Relaxed structures: Co5B2Si

One point defect at a time was put into Co5B2Si: B vacancy; B-on-Si antisite; B-on-Co antisite (4-fold site). The perfect cell has 32 atoms. Its lattice was held, and the atoms relaxed.

A neutral B vacancy in Co5B2Si (Fmmm), 32-atom cell, spin-polarized, relaxed in r2SCAN:
{"group": "Amm2", "cell": {"a": 7.785, "b": 9.761, "c": 7.785}, "sites": [["B", "2a", 0, 0, 0.1231], ["B", "2a", 0, 0, 0.3782], ["B", "2b", 0.5, 0, 0.8788], ["B", "4c", 0.1328, 0, 0.75], ["B", "4c", 0.3747, 0, 0.2529], ["Co", "4c", 0.2492, 0, 0.4988], ["Co", "4c", 0.2506, 0, 0.9993], ["Co", "4d", 0, 0.1368, 0.5893], ["Co", "4d", 0, 0.1371, 0.9135], ["Co", "4e", 0.5, 0.1384, 0.0871], ["Co", "4e", 0.5, 0.1397, 0.4072], ["Co", "8f", 0.1633, 0.1371, 0.2487], ["Co", "8f", 0.341, 0.1362, 0.7514], ["Si", "8f", 0.2522, 0.2482, 0.4998]]}

A neutral B vacancy in Co5B2Si (Fmmm), 32-atom cell, spin-polarized, relaxed in PBEsol (doubtful: it relaxed to a cell whose proportions differ from the given one's by over 8%):
{"group": "Amm2", "cell": {"a": 7.675, "b": 9.791, "c": 7.675}, "sites": [["B", "2a", 0, 0, 0.1235], ["B", "2a", 0, 0, 0.3782], ["B", "2b", 0.5, 0, 0.885], ["B", "4c", 0.1301, 0, 0.7505], ["B", "4c", 0.3732, 0, 0.2487], ["Co", "4c", 0.2507, 0, 0.4991], ["Co", "4c", 0.2566, 0, 0.0005], ["Co", "4d", 0, 0.1341, 0.9186], ["Co", "4d", 0, 0.135, 0.586], ["Co", "4e", 0.5, 0.1345, 0.4086], ["Co", "4e", 0.5, 0.1463, 0.0911], ["Co", "8f", 0.1634, 0.1377, 0.2479], ["Co", "8f", 0.3427, 0.1347, 0.7496], ["Si", "8f", 0.2506, 0.2485, 0.4982]]}

A neutral B-on-Si antisite in Co5B2Si (Fmmm), 32-atom cell, spin-polarized, relaxed in r2SCAN:
{"group": "C222", "cell": {"a": 7.785, "b": 9.761, "c": 7.785}, "sites": [["B", "2a", 0, 0, 0], ["B", "4k", 0.25, 0.25, 0.1247], ["B", "4k", 0.25, 0.25, 0.376], ["B", "8l", 0.1245, 0.2528, 0.7537], ["Co", "4g", 0, 0.2597, 0], ["Co", "4h", 0, 0.2487, 0.5], ["Co", "8l", 0.0794, 0.1117, 0.238], ["Co", "8l", 0.0917, 0.3887, 0.2519], ["Co", "8l", 0.2354, 0.1103, 0.9192], ["Co", "8l", 0.2497, 0.1132, 0.5901], ["Si", "2b", 0, 0.5, 0], ["Si", "2c", 0, 0.5, 0.5], ["Si", "2d", 0, 0, 0.5]]}

A neutral B-on-Si antisite in Co5B2Si (Fmmm), 32-atom cell, spin-polarized, relaxed in PBEsol (doubtful: it relaxed to a cell whose proportions differ from the given one's by over 8%):
{"group": "C222", "cell": {"a": 7.675, "b": 9.791, "c": 7.675}, "sites": [["B", "2a", 0, 0, 0], ["B", "4k", 0.25, 0.25, 0.1242], ["B", "4k", 0.25, 0.25, 0.3771], ["B", "8l", 0.1239, 0.2526, 0.7543], ["Co", "4g", 0, 0.2649, 0], ["Co", "4h", 0, 0.2427, 0.5], ["Co", "8l", 0.0777, 0.1114, 0.2323], ["Co", "8l", 0.0917, 0.388, 0.2565], ["Co", "8l", 0.2299, 0.11, 0.9217], ["Co", "8l", 0.2455, 0.3864, 0.5906], ["Si", "2b", 0, 0.5, 0], ["Si", "2c", 0, 0.5, 0.5], ["Si", "2d", 0, 0, 0.5]]}

A neutral B-on-Co antisite (4-fold site) in Co5B2Si (Fmmm), 32-atom cell, spin-polarized, relaxed in r2SCAN:
{"group": "C2/m", "cell": {"a": 7.785, "b": 9.761, "c": 7.785, "beta": 90.0}, "sites": [["B", "2a", 0, 0, 0], ["B", "4i", 0.1224, 0.5, 0.7569], ["B", "4i", 0.1299, 0, 0.2496], ["B", "4i", 0.2418, 0, 0.6226], ["B", "4i", 0.2464, 0, 0.8705], ["Co", "2b", 0, 0.5, 0], ["Co", "2c", 0, 0, 0.5], ["Co", "2d", 0, 0.5, 0.5], ["Co", "8j", 0.0718, 0.1326, 0.7645], ["Co", "8j", 0.0964, 0.3625, 0.2544], ["Co", "8j", 0.2314, 0.1307, 0.073], ["Co", "8j", 0.2475, 0.3618, 0.5928], ["Si", "4g", 0, 0.264, 0], ["Si", "4h", 0, 0.2462, 0.5]]}

A neutral B-on-Co antisite (4-fold site) in Co5B2Si (Fmmm), 32-atom cell, spin-polarized, relaxed in PBEsol (doubtful: it relaxed to a cell whose proportions differ from the given one's by over 8%):
{"group": "C2/m", "cell": {"a": 7.675, "b": 9.791, "c": 7.675, "beta": 90.0}, "sites": [["B", "2a", 0, 0, 0], ["B", "4i", 0.124, 0.5, 0.7576], ["B", "4i", 0.1341, 0, 0.2524], ["B", "4i", 0.2419, 0, 0.6239], ["B", "4i", 0.2478, 0.5, 0.1351], ["Co", "2b", 0, 0.5, 0], ["Co", "2c", 0, 0, 0.5], ["Co", "2d", 0, 0.5, 0.5], ["Co", "8j", 0.0677, 0.128, 0.7681], ["Co", "8j", 0.0864, 0.3644, 0.2579], ["Co", "8j", 0.2297, 0.1279, 0.067], ["Co", "8j", 0.2436, 0.3647, 0.5868], ["Si", "4g", 0, 0.2657, 0], ["Si", "4h", 0, 0.2422, 0.5]]}
